Relaxed structures: Pnnm PtGe2(010) on P21/c MoO2(10-1)

5 cells of PtGe2(010) on 3 of MoO2(10-1), with [100] along [101]; the film is strained by −0.7% and −3.3% in the plane and +1.8% along its normal. The learned potential PET-MAD placed the film on the substrate, for up to three pairs of terminations. DFT then relaxed up to 6 Å on each side of the interface, with the rest of the substrate held and the rest of the film rigid, and the same atoms of each slab alone.

The interface (40 Ge, 30 Mo, 60 O and 20 Pt atoms), relaxed in r2SCAN+rVV10:
150
Lattice="0 5.5687 0 -14.5955 0 0 0 0 38.4" pbc="T T F"
O -12.093 3.88 6.879
O -7.228 3.88 6.879
O -2.363 3.88 6.879
O -11.591 1.195 7.177
O -6.726 1.195 7.177
O -1.861 1.195 7.177
Mo -12.15 5.237 8.197
Mo -7.285 5.237 8.197
Mo -2.42 5.237 8.197
Mo -12.094 2.646 8.344
Mo -7.229 2.646 8.344
Mo -2.364 2.646 8.344
O -13.25 1.166 9.07
O -8.385 1.166 9.07
O -3.52 1.166 9.07
O -13.294 3.983 9.233
O -8.429 3.983 9.233
O -3.564 3.983 9.233
O -10.809 5.324 9.495
O -5.944 5.324 9.495
O -1.079 5.324 9.495
O -10.729 2.633 9.62
O -5.864 2.633 9.62
O -0.999 2.633 9.62
Mo -14.585 1.041 10.604
Mo -9.72 1.041 10.604
Mo -4.855 1.041 10.604
Mo -9.771 4.136 10.726
Mo -4.906 4.136 10.726
Mo -0.041 4.136 10.726
O -13.626 2.561 11.584
O -8.761 2.561 11.584
O -3.896 2.561 11.584
O -13.513 5.424 11.744
O -8.648 5.424 11.744
O -3.783 5.424 11.744
O -11.107 1.197 11.923
O -6.242 1.197 11.923
O -1.377 1.197 11.923
O -11.195 4.048 12.081
O -6.33 4.048 12.081
O -1.464 4.048 12.081
Mo -12.201 2.472 12.984
Mo -7.336 2.472 12.984
Mo -2.471 2.472 12.984
Mo -12.125 0.005 13.147
Mo -7.26 0.005 13.147
Mo -2.395 0.005 13.147
O -13.143 3.994 14.001
O -8.288 3.995 14.025
O -3.408 3.994 14.02
O -13.264 1.287 14.142
O -8.399 1.292 14.164
O -3.519 1.291 14.172
O -10.837 2.629 14.398
O -5.949 2.639 14.386
O -1.087 2.623 14.358
O -10.72 5.493 14.548
O -5.839 5.502 14.53
O -0.971 5.492 14.505
Mo -14.558 3.908 15.376
Mo -9.697 3.908 15.424
Mo -4.802 3.931 15.402
Mo -0.038 1.444 15.536
Mo -9.77 1.456 15.57
Mo -4.894 1.456 15.572
O -13.566 5.434 16.36
O -8.711 5.446 16.416
O -3.836 5.44 16.409
O -13.452 2.7 16.517
O -8.584 2.702 16.57
O -3.726 2.729 16.585
O -1.347 4.088 16.75
O -6.201 4.138 16.829
O -11.08 4.106 16.862
O -1.335 1.363 17.024
O -11.099 1.357 17.097
O -6.213 1.381 17.052
Mo -12.325 5.377 17.794
Mo -7.415 5.41 17.769
Mo -2.468 5.378 17.807
Mo -12.196 2.892 17.949
Mo -2.39 2.89 17.941
Mo -7.257 2.952 17.97
O -13.691 4.163 18.68
O -3.137 1.287 18.848
O -8.745 4.172 18.757
O -12.987 1.281 18.867
O -3.629 4.184 18.942
O -7.912 1.275 18.951
Ge -0.597 4.445 19.741
Ge -6.048 3.949 20.18
Ge -11.762 4.03 20.306
Ge -8.988 4.029 20.551
Ge -3.284 4.019 20.758
Pt -1.411 2.437 21.036
Pt -13.221 2.125 21.137
Pt -7.543 2.142 21.191
Pt -10.432 2.15 21.256
Pt -4.728 2.132 21.294
Ge -0.209 0.281 21.806
Ge -6.066 0.17 21.904
Ge -11.901 0.251 21.968
Ge -2.961 0.527 22.026
Ge -8.968 0.331 22.053
Ge -13.339 3.006 23.386
Ge -1.617 3.056 23.419
Ge -7.484 3.002 23.467
Ge -4.545 3.033 23.548
Ge -10.435 3.01 23.557
Pt -6.038 4.871 24.247
Pt -0.169 4.901 24.212
Pt -11.906 4.888 24.268
Pt -8.964 4.883 24.277
Pt -3.064 4.948 24.267
Ge -13.338 1.214 25.084
Ge -10.427 1.151 25.133
Ge -7.479 1.173 25.109
Ge -4.586 1.163 25.117
Ge -1.609 1.211 25.081
Ge -11.871 3.955 26.569
Ge -8.952 3.955 26.569
Ge -6.032 3.955 26.569
Ge -3.114 3.955 26.569
Ge -0.194 3.955 26.569
Pt -13.332 2.108 27.427
Pt -10.412 2.108 27.427
Pt -7.493 2.108 27.427
Pt -4.574 2.108 27.427
Pt -1.655 2.108 27.427
Ge -11.87 0.217 28.219
Ge -8.951 0.217 28.219
Ge -6.032 0.217 28.219
Ge -3.113 0.217 28.219
Ge -0.194 0.217 28.219
Ge -13.328 3 29.793
Ge -10.409 3 29.793
Ge -7.49 3 29.793
Ge -4.57 3 29.793
Ge -1.651 3 29.793
Pt -11.872 4.929 30.498
Pt -8.953 4.929 30.498
Pt -6.034 4.929 30.498
Pt -3.115 4.929 30.498
Pt -0.196 4.929 30.498
Ge -13.331 1.193 31.542
Ge -10.412 1.193 31.542
Ge -7.493 1.193 31.542
Ge -4.574 1.193 31.542
Ge -1.655 1.193 31.542

The strained slab of Pnnm PtGe2(010) alone (40 Ge and 20 Pt atoms), relaxed in r2SCAN+rVV10:
60
Lattice="0 5.5687 0 -14.5955 0 0 0 0 25.6" pbc="T T F"
Ge -11.905 4.025 7.148
Ge -9.001 4.025 7.147
Ge -6.295 4.004 7.103
Ge -0.016 4.004 7.103
Ge -3.156 3.831 7.92
Pt -13.206 2.172 8.24
Pt -10.453 2.203 8.173
Pt -7.701 2.172 8.24
Pt -4.964 2.207 8.235
Pt -1.347 2.207 8.235
Ge -11.866 0.205 8.893
Ge -9.041 0.205 8.893
Ge -6.215 0.191 8.892
Ge -0.096 0.19 8.892
Ge -3.156 0.58 8.901
Ge -13.355 3.018 10.502
Ge -10.454 3.019 10.465
Ge -7.553 3.018 10.502
Ge -4.646 3.041 10.506
Ge -1.667 3.041 10.506
Pt -3.157 4.934 11.191
Pt -11.895 4.898 11.256
Pt -9.014 4.898 11.256
Pt -6.105 4.907 11.261
Pt -0.209 4.907 11.261
Ge -13.359 1.179 12.123
Ge -10.455 1.191 12.111
Ge -7.55 1.179 12.123
Ge -4.63 1.18 12.106
Ge -1.684 1.18 12.106
Ge -11.914 3.967 13.575
Ge -8.995 3.967 13.575
Ge -6.076 3.967 13.575
Ge -3.157 3.967 13.575
Ge -0.238 3.967 13.575
Pt -13.375 2.12 14.433
Pt -10.456 2.12 14.433
Pt -7.537 2.12 14.433
Pt -4.618 2.12 14.433
Pt -1.699 2.12 14.433
Ge -11.914 0.229 15.225
Ge -8.995 0.229 15.225
Ge -6.075 0.229 15.225
Ge -3.156 0.229 15.225
Ge -0.237 0.229 15.225
Ge -13.371 3.012 16.799
Ge -10.452 3.012 16.799
Ge -7.533 3.012 16.799
Ge -4.614 3.012 16.799
Ge -1.695 3.012 16.799
Pt -11.916 4.941 17.503
Pt -8.997 4.941 17.503
Pt -6.078 4.941 17.503
Pt -3.159 4.941 17.503
Pt -0.239 4.941 17.503
Ge -13.375 1.205 18.547
Ge -10.456 1.205 18.547
Ge -7.537 1.205 18.547
Ge -4.617 1.205 18.547
Ge -1.698 1.205 18.547
